Relaxed structures: Pm-3m LaAlO3(100) on P43212 SiO2(001)

4 cells of LaAlO3(100) on 1 of SiO2(001), with [001] along [100]; the film is strained by −0.4% and −0.4% in the plane and +0.5% along its normal. The learned potential PET-MAD placed the film on the substrate, for up to three pairs of terminations. DFT then relaxed up to 6 Å on each side of the interface, with the rest of the substrate held and the rest of the film rigid, and the same atoms of each slab alone.

The interface (20 Al, 20 La, 114 O and 27 Si atoms), relaxed in r2SCAN+rVV10:
181
Lattice="7.5179 0 0 0 7.5179 0 0 0 51.84" pbc="T T F"
O 5.362 2.46 6.669
O 1.408 6.568 6.975
O 4.327 6.55 6.99
Si 3.007 6.715 7.743
Si 6.203 2.048 7.845
Si 0.092 6.738 7.796
O 6.999 0.648 8.073
O 2.707 0.671 8.437
O 6.93 5.551 8.551
O 2.679 5.613 8.948
O 6.626 2.971 9.089
O 2.98 3.033 9.534
Si 6.444 4.473 9.692
Si 2.875 1.45 9.817
Si 3.311 4.554 9.966
O 4.925 4.738 10.123
O 4.233 0.964 10.569
O 1.582 1.105 10.726
O 7.46 4.637 10.917
O 2.582 4.826 11.394
O 6.636 0.861 11.51
Si 5.082 0.899 11.938
Si 0.655 0.649 11.953
Si 1.095 5.084 11.974
O 0.88 6.628 12.375
O 4.783 2.212 12.827
O 4.701 7.082 12.752
O 1.024 1.547 13.222
O 0.942 4.195 13.297
O 4.639 4.649 13.673
Si 1.319 2.858 14.108
Si 4.401 3.117 14.099
Si 4.659 6.199 14.089
O 2.869 2.878 14.524
O 3.323 6.575 14.901
O 5.971 6.494 14.975
O 5.306 2.735 15.37
O 0.436 2.817 15.445
O 0.89 6.638 15.822
Si 2.44 6.617 16.238
Si 6.876 6.876 16.247
Si 6.617 2.44 16.257
O 6.638 0.89 16.672
O 2.817 0.436 17.049
O 2.735 5.306 17.124
O 6.494 5.971 17.519
O 6.575 3.323 17.594
O 2.878 2.869 17.971
Si 2.858 1.319 18.386
Si 3.117 4.401 18.396
Si 6.199 4.659 18.406
O 4.649 4.639 18.821
O 4.195 0.942 19.198
O 1.547 1.024 19.273
O 7.082 4.701 19.743
O 2.212 4.783 19.668
O 6.628 0.88 20.12
Si 0.628 0.639 20.542
Si 5.089 0.929 20.535
Si 0.906 5.075 20.557
O 0.89 6.628 20.974
O 4.86 2.264 21.415
O 4.762 7.11 21.362
O 0.848 1.556 21.838
O 0.986 4.198 21.902
O 4.164 4.693 22.109
Si 4.269 3.167 22.61
Si 4.562 6.167 22.636
Si 1.287 2.836 22.702
O 2.836 2.582 23.019
O 5.926 5.952 23.503
O 3.412 6.869 23.537
O 5.24 3.096 23.914
O 0.4 2.892 24.07
O 6.37 0.78 24.339
O 0.873 6.551 24.315
Si 6.487 2.336 24.631
Si 6.814 6.778 24.592
Si 2.448 6.243 24.687
O 2.664 4.641 24.769
O 6.433 2.806 26.15
O 6.459 6.208 26.055
O 2.783 6.709 26.18
La 4.564 4.575 26.4
La 0.806 4.469 26.467
O 2.699 4.429 27.812
Al 6.435 2.557 28.108
O 0.857 2.705 28.079
O 4.542 2.738 28.068
O 6.463 4.525 28.091
O 0.837 6.307 28.108
O 4.577 6.294 28.134
Al 6.467 6.486 28.104
Al 2.704 6.592 28.051
O 6.454 0.762 28.242
Al 2.713 2.605 28.313
O 2.709 0.828 28.416
La 0.789 0.763 29.987
La 4.615 0.753 29.997
O 6.455 2.671 30.009
O 2.698 6.274 29.985
O 6.472 6.4 30.027
O 2.703 2.845 30.075
La 0.798 4.569 30.067
La 4.609 4.567 30.052
O 2.699 0.783 31.857
O 6.466 0.781 31.931
O 0.818 2.663 31.926
Al 2.704 2.675 31.936
O 4.586 2.653 31.931
Al 6.46 2.654 31.924
O 6.459 4.544 31.922
O 0.823 6.423 31.916
Al 2.703 6.418 31.913
O 4.584 6.432 31.909
Al 6.463 6.43 31.933
O 2.706 4.554 32.007
La 0.824 0.786 33.821
La 4.583 0.786 33.821
O 2.702 2.666 33.821
O 6.461 2.666 33.821
La 0.824 4.545 33.821
La 4.583 4.545 33.821
O 2.702 6.425 33.821
O 6.461 6.425 33.821
O 2.706 0.787 35.718
O 6.465 0.787 35.718
O 0.823 2.666 35.717
Al 2.703 2.666 35.717
O 4.582 2.666 35.717
Al 6.462 2.666 35.717
O 2.706 4.546 35.718
O 6.465 4.546 35.718
O 0.823 6.425 35.717
Al 2.703 6.425 35.717
O 4.582 6.425 35.717
Al 6.462 6.425 35.717
La 0.824 0.786 37.614
La 4.583 0.786 37.614
O 2.702 2.666 37.614
O 6.461 2.666 37.614
La 0.824 4.545 37.614
La 4.583 4.545 37.614
O 2.702 6.425 37.614
O 6.461 6.425 37.614
O 2.706 0.787 39.511
O 6.465 0.787 39.511
O 0.823 2.666 39.51
Al 2.703 2.666 39.51
O 4.582 2.666 39.51
Al 6.462 2.666 39.51
O 2.706 4.546 39.511
O 6.465 4.546 39.511
O 0.823 6.425 39.51
Al 2.703 6.425 39.51
O 4.582 6.425 39.51
Al 6.462 6.425 39.51
La 0.823 0.826 41.402
La 4.583 0.826 41.4
O 2.702 2.619 41.411
O 6.46 2.618 41.411
La 0.824 4.511 41.436
La 4.582 4.509 41.434
O 2.703 6.47 41.384
O 6.46 6.471 41.384
O 2.704 4.585 43.127
O 6.46 4.584 43.126
O 0.823 2.61 43.233
O 4.581 2.608 43.233
Al 2.704 6.371 43.189
Al 6.462 6.37 43.189
O 2.703 0.697 43.372
O 6.465 0.697 43.37
Al 2.702 2.815 43.373
Al 6.46 2.814 43.373
O 0.823 6.497 43.533
O 4.583 6.501 43.538
La 0.823 1.119 45.017
La 4.582 1.118 45.016
O 2.7 2.398 45.223
O 6.459 2.398 45.223

The strained slab of Pm-3m LaAlO3(100) alone (20 Al, 20 La and 60 O atoms), relaxed in r2SCAN+rVV10:
100
Lattice="7.5179 0 0 0 7.5179 0 0 0 32" pbc="T T F"
O 2.707 6.131 6.465
O 6.465 6.131 6.465
La 0.827 4.84 6.709
La 4.586 4.84 6.709
O 0.827 2.76 8.186
O 4.586 2.76 8.186
O 2.707 4.462 8.344
O 6.465 4.462 8.344
Al 2.707 6.571 8.316
Al 6.465 6.571 8.316
Al 2.707 2.618 8.522
Al 6.465 2.618 8.522
O 0.827 6.37 8.459
O 4.586 6.37 8.459
O 2.707 0.831 8.555
O 6.465 0.831 8.555
La 0.827 0.751 10.269
La 4.586 0.751 10.269
O 2.707 2.712 10.325
O 6.465 2.712 10.325
La 0.827 4.582 10.322
La 4.586 4.582 10.322
O 2.707 6.38 10.283
O 6.465 6.38 10.283
O 2.707 0.783 12.192
O 6.466 0.783 12.192
O 0.827 2.665 12.203
Al 2.707 2.664 12.209
O 4.586 2.665 12.203
Al 6.466 2.664 12.209
O 2.707 4.551 12.222
O 6.466 4.551 12.222
O 0.827 6.428 12.186
Al 2.707 6.428 12.198
O 4.586 6.428 12.186
Al 6.466 6.428 12.198
La 0.828 0.787 14.096
La 4.587 0.787 14.096
O 2.706 2.667 14.096
O 6.465 2.667 14.096
La 0.828 4.546 14.096
La 4.587 4.546 14.096
O 2.706 6.426 14.096
O 6.465 6.426 14.096
O 2.709 0.787 15.993
O 6.468 0.787 15.993
O 0.827 2.666 15.992
Al 2.707 2.667 15.992
O 4.586 2.666 15.992
Al 6.466 2.667 15.992
O 2.709 4.546 15.993
O 6.468 4.546 15.993
O 0.827 6.425 15.992
Al 2.707 6.426 15.992
O 4.586 6.425 15.992
Al 6.466 6.426 15.992
La 0.828 0.787 17.889
La 4.587 0.787 17.889
O 2.706 2.667 17.889
O 6.465 2.667 17.889
La 0.828 4.546 17.889
La 4.587 4.546 17.889
O 2.706 6.426 17.889
O 6.465 6.426 17.889
O 2.709 0.787 19.786
O 6.468 0.787 19.786
O 0.827 2.666 19.785
Al 2.707 2.667 19.785
O 4.586 2.666 19.785
Al 6.466 2.667 19.785
O 2.709 4.546 19.786
O 6.468 4.546 19.786
O 0.827 6.425 19.785
Al 2.707 6.426 19.785
O 4.586 6.425 19.785
Al 6.466 6.426 19.785
La 0.827 0.827 21.677
La 4.587 0.827 21.675
O 2.706 2.62 21.686
O 6.464 2.619 21.686
La 0.828 4.512 21.712
La 4.585 4.51 21.709
O 2.706 6.471 21.659
O 6.463 6.472 21.659
O 2.707 4.586 23.402
O 6.464 4.584 23.401
O 0.826 2.611 23.509
O 4.585 2.608 23.508
Al 2.708 6.372 23.464
Al 6.465 6.371 23.464
O 2.707 0.698 23.647
O 6.469 0.698 23.645
Al 2.705 2.816 23.649
Al 6.464 2.815 23.648
O 0.827 6.498 23.808
O 4.587 6.502 23.813
La 0.827 1.12 25.292
La 4.586 1.118 25.291
O 2.704 2.399 25.498
O 6.463 2.399 25.498

The interface (20 Al, 20 La, 114 O and 27 Si atoms), relaxed in r2SCAN+rVV10:
181
Lattice="7.5179 0 0 0 7.5179 0 0 0 51.84" pbc="T T F"
O 5.362 2.46 6.664
O 1.408 6.568 6.97
O 4.327 6.55 6.985
Si 3.007 6.715 7.738
Si 6.203 2.048 7.84
Si 0.092 6.738 7.791
O 6.999 0.648 8.068
O 2.707 0.671 8.432
O 6.93 5.551 8.547
O 2.679 5.613 8.943
O 6.626 2.971 9.084
O 2.98 3.033 9.529
Si 6.444 4.473 9.687
Si 2.875 1.45 9.812
Si 3.311 4.554 9.961
O 4.925 4.738 10.118
O 4.233 0.964 10.564
O 1.582 1.105 10.722
O 7.46 4.637 10.912
O 2.582 4.826 11.389
O 6.636 0.861 11.505
Si 0.655 0.649 11.948
Si 5.082 0.899 11.933
Si 1.095 5.084 11.969
O 0.88 6.628 12.37
O 4.701 7.082 12.747
O 4.783 2.212 12.822
O 1.024 1.547 13.217
O 0.942 4.195 13.292
O 4.639 4.649 13.669
Si 1.319 2.858 14.103
Si 4.401 3.117 14.094
Si 4.659 6.199 14.084
O 2.869 2.878 14.519
O 3.323 6.575 14.896
O 5.971 6.494 14.971
O 5.306 2.735 15.366
O 0.436 2.817 15.44
O 0.89 6.638 15.817
Si 2.44 6.617 16.233
Si 6.876 6.876 16.242
Si 6.617 2.44 16.252
O 6.638 0.89 16.668
O 2.817 0.436 17.044
O 2.735 5.306 17.119
O 6.494 5.971 17.514
O 6.575 3.323 17.589
O 2.878 2.869 17.966
Si 2.858 1.319 18.381
Si 3.117 4.401 18.391
Si 6.199 4.659 18.401
O 4.649 4.639 18.816
O 4.195 0.942 19.193
O 1.547 1.024 19.268
O 7.082 4.701 19.738
O 2.212 4.783 19.663
O 6.628 0.88 20.115
Si 0.635 0.646 20.54
Si 5.09 1.046 20.525
Si 0.905 5.079 20.553
O 0.885 6.633 20.965
O 4.873 2.493 21.214
O 4.697 7.369 21.524
O 0.923 1.568 21.818
O 0.989 4.211 21.902
O 4.173 4.866 22.116
Si 4.343 3.311 22.506
Si 1.365 2.854 22.686
Si 4.494 6.327 22.723
O 2.936 2.679 22.953
O 5.875 6.145 23.567
O 3.321 6.93 23.647
O 5.427 3.158 23.694
O 0.516 2.829 24.06
O 0.812 6.683 24.226
Si 6.569 2.532 24.609
Si 2.308 6.248 24.725
Si 6.811 6.853 24.652
O 6.358 0.913 24.761
O 2.559 4.693 24.861
O 6.366 2.92 26.181
O 6.43 6.455 26.203
O 2.55 6.806 26.245
Al 2.618 4.466 26.638
Al 6.316 0.934 26.774
Al 2.593 0.986 26.833
Al 6.344 4.675 26.8
O 4.507 0.921 26.895
O 0.646 0.96 26.874
O 0.695 4.685 26.912
O 4.501 4.714 26.902
O 2.61 2.733 26.969
O 2.577 0.703 28.643
O 6.344 0.95 28.595
La 0.74 2.8 28.603
La 4.434 2.798 28.632
O 6.346 4.623 28.61
O 2.597 4.833 28.592
La 0.746 6.524 28.58
La 4.428 6.524 28.608
O 2.569 2.784 30.404
O 0.709 0.887 30.541
Al 2.583 0.877 30.528
O 4.464 0.933 30.535
Al 6.349 0.91 30.514
O 6.368 2.785 30.526
O 4.466 4.638 30.533
O 0.712 4.685 30.528
Al 2.586 4.684 30.517
Al 6.35 4.658 30.522
O 6.323 6.542 30.451
O 2.614 6.536 30.584
O 2.588 0.901 32.412
O 6.347 0.901 32.412
La 0.708 2.782 32.412
La 4.467 2.782 32.412
O 2.588 4.66 32.412
O 6.347 4.66 32.412
La 0.708 6.541 32.412
La 4.467 6.541 32.412
O 0.709 0.905 34.308
Al 2.588 0.902 34.308
O 4.467 0.905 34.308
Al 6.347 0.902 34.308
O 2.587 2.781 34.308
O 6.346 2.781 34.308
O 0.709 4.664 34.308
Al 2.588 4.661 34.308
O 4.467 4.664 34.308
Al 6.347 4.661 34.308
O 2.587 6.54 34.308
O 6.346 6.54 34.308
O 2.588 0.901 36.205
O 6.347 0.901 36.205
La 0.708 2.782 36.205
La 4.467 2.782 36.205
O 2.588 4.66 36.205
O 6.347 4.66 36.205
La 0.708 6.541 36.205
La 4.467 6.541 36.205
O 0.709 0.905 38.102
Al 2.588 0.902 38.101
O 4.467 0.905 38.102
Al 6.347 0.902 38.101
O 2.587 2.781 38.101
O 6.346 2.781 38.101
O 0.709 4.664 38.102
Al 2.588 4.661 38.101
O 4.467 4.664 38.102
Al 6.347 4.661 38.101
O 2.587 6.54 38.101
O 6.346 6.54 38.101
O 2.587 0.87 39.993
O 6.347 1.02 39.994
La 0.728 2.78 40.003
La 4.452 2.78 40.003
O 6.345 4.543 39.994
O 2.588 4.692 39.993
La 0.741 6.539 39.973
La 4.439 6.539 39.972
O 6.34 6.539 41.62
O 2.582 2.78 41.815
O 0.708 0.884 41.898
Al 2.588 0.942 41.947
O 4.467 0.895 41.896
Al 6.347 0.881 41.872
Al 2.588 4.619 41.948
O 0.71 4.68 41.896
O 4.467 4.67 41.901
Al 6.347 4.68 41.872
O 2.591 6.538 41.916
O 6.351 2.78 42.096
La 0.684 6.544 43.62
La 4.5 6.542 43.619
O 6.346 0.537 43.737
O 6.351 5.021 43.738
O 2.593 0.893 43.885
La 0.555 2.789 43.902
La 4.617 2.781 43.901
O 2.585 4.659 43.886
O 6.345 2.782 45.203

The strained slab of Pm-3m LaAlO3(100) alone (20 Al, 20 La and 60 O atoms), relaxed in r2SCAN+rVV10:
100
Lattice="7.5179 0 0 0 7.5179 0 0 0 32" pbc="T T F"
O 0.602 1.044 6.749
O 4.588 1.043 6.75
O 0.602 4.524 6.749
O 4.588 4.525 6.749
Al 2.595 0.933 6.803
Al 2.595 4.636 6.803
O 2.595 6.543 6.77
Al 6.354 0.733 6.903
O 2.595 2.784 6.868
Al 6.354 4.835 6.903
O 6.354 6.543 7.041
La 0.778 2.785 8.631
La 4.412 2.785 8.631
La 0.782 6.544 8.636
La 4.408 6.544 8.636
O 2.595 0.849 8.654
O 6.354 1.146 8.655
O 6.354 4.421 8.655
O 2.595 4.719 8.654
O 6.353 6.543 10.431
O 0.721 0.888 10.549
O 4.47 0.89 10.549
O 2.594 2.784 10.52
O 0.721 4.68 10.549
O 4.47 4.678 10.549
Al 2.595 0.897 10.572
Al 6.354 0.932 10.553
Al 6.354 4.637 10.552
Al 2.595 4.672 10.572
O 2.596 6.543 10.581
O 6.355 2.784 10.681
O 2.595 0.904 12.448
O 6.354 0.904 12.448
La 0.716 2.785 12.448
La 4.474 2.785 12.448
O 2.595 4.663 12.448
O 6.354 4.663 12.448
La 0.716 6.544 12.448
La 4.474 6.544 12.448
O 0.716 0.908 14.345
Al 2.595 0.905 14.345
O 4.475 0.908 14.345
Al 6.354 0.905 14.345
O 2.595 2.784 14.345
O 6.354 2.784 14.345
O 0.716 4.667 14.345
Al 2.595 4.664 14.345
O 4.475 4.667 14.345
Al 6.354 4.664 14.345
O 2.595 6.543 14.345
O 6.354 6.543 14.345
O 2.595 0.904 16.241
O 6.354 0.904 16.241
La 0.716 2.785 16.241
La 4.474 2.785 16.241
O 2.595 4.663 16.241
O 6.354 4.663 16.241
La 0.716 6.544 16.241
La 4.474 6.544 16.241
O 0.716 0.908 18.138
Al 2.595 0.905 18.138
O 4.475 0.908 18.138
Al 6.354 0.905 18.138
O 2.595 2.784 18.138
O 6.354 2.784 18.138
O 0.716 4.667 18.138
Al 2.595 4.664 18.138
O 4.475 4.667 18.138
Al 6.354 4.664 18.138
O 2.595 6.543 18.138
O 6.354 6.543 18.138
O 2.594 0.873 20.03
O 6.355 1.023 20.031
La 0.735 2.783 20.04
La 4.46 2.783 20.039
O 6.352 4.545 20.031
O 2.596 4.694 20.03
La 0.748 6.541 20.009
La 4.446 6.542 20.009
O 6.347 6.542 21.657
O 0.716 0.887 21.935
O 4.474 0.897 21.933
Al 6.354 0.884 21.909
O 2.589 2.783 21.852
O 0.717 4.683 21.933
O 4.474 4.673 21.938
Al 6.354 4.683 21.909
Al 2.595 0.945 21.984
Al 2.595 4.621 21.984
O 2.598 6.541 21.953
O 6.358 2.783 22.132
La 0.691 6.546 23.657
La 4.507 6.545 23.656
O 6.353 0.54 23.774
O 6.358 5.024 23.775
O 2.6 0.896 23.922
La 0.562 2.792 23.939
La 4.625 2.784 23.938
O 2.592 4.662 23.923
O 6.352 2.785 25.24

The interface (20 Al, 20 La, 114 O and 27 Si atoms), relaxed in r2SCAN+rVV10:
181
Lattice="7.5179 0 0 0 7.5179 0 0 0 51.84" pbc="T T F"
O 5.375 6.281 6.793
O 0.592 6.908 7.169
Si 6.454 6.85 7.708
Si 1.914 6.713 7.977
O 6.214 0.905 8.24
O 0.964 2.485 8.197
O 2.803 0.404 8.438
O 2.409 5.284 8.4
Si 7.017 2.239 8.533
O 6.764 6.007 9.121
O 6.081 3.348 9.196
O 3.204 2.929 9.413
Si 2.874 1.401 9.744
Si 3.009 4.482 9.711
Si 6.018 4.818 9.911
O 4.439 5.111 10.121
O 4.156 0.876 10.571
O 1.549 1.097 10.634
O 1.935 4.715 10.883
O 6.809 4.719 11.323
O 6.627 0.901 11.447
Si 0.643 0.648 11.9
Si 5.066 0.898 11.885
Si 0.752 5.071 11.922
O 0.88 6.628 12.325
O 4.701 7.082 12.702
O 4.783 2.212 12.777
O 1.024 1.547 13.172
O 0.942 4.195 13.247
O 4.639 4.649 13.624
Si 4.401 3.117 14.049
Si 4.659 6.199 14.039
Si 1.319 2.858 14.059
O 2.869 2.878 14.474
O 5.971 6.494 14.926
O 3.323 6.575 14.851
O 5.306 2.735 15.321
O 0.436 2.817 15.396
O 0.89 6.638 15.773
Si 6.617 2.44 16.207
Si 2.44 6.617 16.188
Si 6.876 6.876 16.198
O 6.638 0.89 16.623
O 2.817 0.436 17
O 2.735 5.306 17.075
O 6.575 3.323 17.544
O 6.494 5.971 17.47
O 2.878 2.869 17.921
Si 2.858 1.319 18.337
Si 3.117 4.401 18.346
Si 6.199 4.659 18.356
O 4.649 4.639 18.771
O 4.195 0.942 19.148
O 1.547 1.024 19.223
O 2.212 4.783 19.618
O 7.082 4.701 19.693
O 6.628 0.88 20.07
Si 0.645 0.652 20.499
Si 5.08 0.671 20.465
Si 0.898 5.09 20.493
O 0.886 6.639 20.918
O 4.863 6.706 21.06
O 4.64 1.679 21.637
O 1.024 1.554 21.78
O 0.913 4.197 21.811
O 4.788 4.259 21.851
Si 4.766 5.782 22.378
Si 1.32 2.891 22.636
Si 4.377 2.906 22.622
O 2.849 2.989 23.082
O 3.424 6.026 23.216
O 6.056 5.971 23.344
O 5.282 2.772 23.952
O 0.406 2.906 23.962
O 1.015 6.265 24.027
Si 7.036 6.547 24.463
Si 2.56 6.613 24.462
O 6.701 0.636 24.649
Si 6.63 2.261 24.621
O 2.822 0.638 24.717
O 2.881 5.918 25.9
O 6.682 6.124 26.014
O 6.62 2.547 26.229
Al 2.915 0.814 26.489
Al 6.627 0.569 26.66
Al 2.891 4.309 26.674
Al 6.644 4.386 26.717
O 4.797 0.548 26.765
O 0.964 0.551 26.785
O 2.903 2.548 26.831
O 0.968 4.344 26.8
O 4.807 4.382 26.803
O 2.89 0.447 28.451
O 6.633 0.623 28.481
La 1.037 2.482 28.461
La 4.739 2.494 28.478
O 6.647 4.384 28.516
O 2.885 4.598 28.507
La 1.044 6.274 28.499
La 4.726 6.273 28.509
O 2.871 2.503 30.269
O 1.01 0.61 30.407
Al 2.886 0.61 30.391
O 4.761 0.646 30.414
Al 6.644 0.629 30.402
O 6.662 2.499 30.392
O 1.012 4.393 30.428
Al 2.884 4.405 30.403
O 4.76 4.359 30.423
Al 6.648 4.378 30.403
O 6.628 6.267 30.366
O 2.904 6.271 30.46
O 2.886 0.626 32.291
O 6.645 0.626 32.291
La 1.006 2.507 32.291
La 4.765 2.507 32.291
O 2.886 4.385 32.291
O 6.645 4.385 32.291
La 1.006 6.266 32.291
La 4.765 6.266 32.291
O 1.007 0.63 34.188
Al 2.886 0.627 34.188
O 4.766 0.63 34.188
Al 6.645 0.627 34.188
O 2.886 2.506 34.188
O 6.644 2.506 34.188
O 1.007 4.389 34.188
Al 2.886 4.386 34.188
O 4.766 4.389 34.188
Al 6.645 4.386 34.188
O 2.886 6.265 34.188
O 6.644 6.265 34.188
O 2.886 0.626 36.084
O 6.645 0.626 36.084
La 1.006 2.507 36.084
La 4.765 2.507 36.084
O 2.886 4.385 36.084
O 6.645 4.385 36.084
La 1.006 6.266 36.084
La 4.765 6.266 36.084
O 1.007 0.63 37.981
Al 2.886 0.627 37.981
O 4.766 0.63 37.981
Al 6.645 0.627 37.981
O 2.886 2.506 37.981
O 6.644 2.506 37.981
O 1.007 4.389 37.981
Al 2.886 4.386 37.981
O 4.766 4.389 37.981
Al 6.645 4.386 37.981
O 2.886 6.265 37.981
O 6.644 6.265 37.981
O 6.643 0.508 39.874
O 2.887 0.658 39.873
La 1.039 2.505 39.852
La 4.737 2.505 39.852
O 2.885 4.354 39.873
O 6.646 4.504 39.874
La 1.026 6.264 39.883
La 4.75 6.264 39.882
O 6.638 2.505 41.5
O 2.88 6.264 41.695
O 1.008 0.646 41.776
Al 2.886 0.585 41.827
O 4.765 0.636 41.781
Al 6.645 0.646 41.752
O 2.889 2.504 41.796
O 1.006 4.368 41.778
Al 2.886 4.426 41.827
O 4.765 4.378 41.776
Al 6.645 4.365 41.752
O 6.649 6.264 41.975
La 0.982 2.51 43.5
La 4.798 2.508 43.499
O 6.649 0.987 43.618
O 6.644 4.021 43.617
O 2.883 0.625 43.766
O 2.891 4.377 43.765
La 0.853 6.273 43.782
La 4.916 6.265 43.781
O 6.643 6.266 45.083
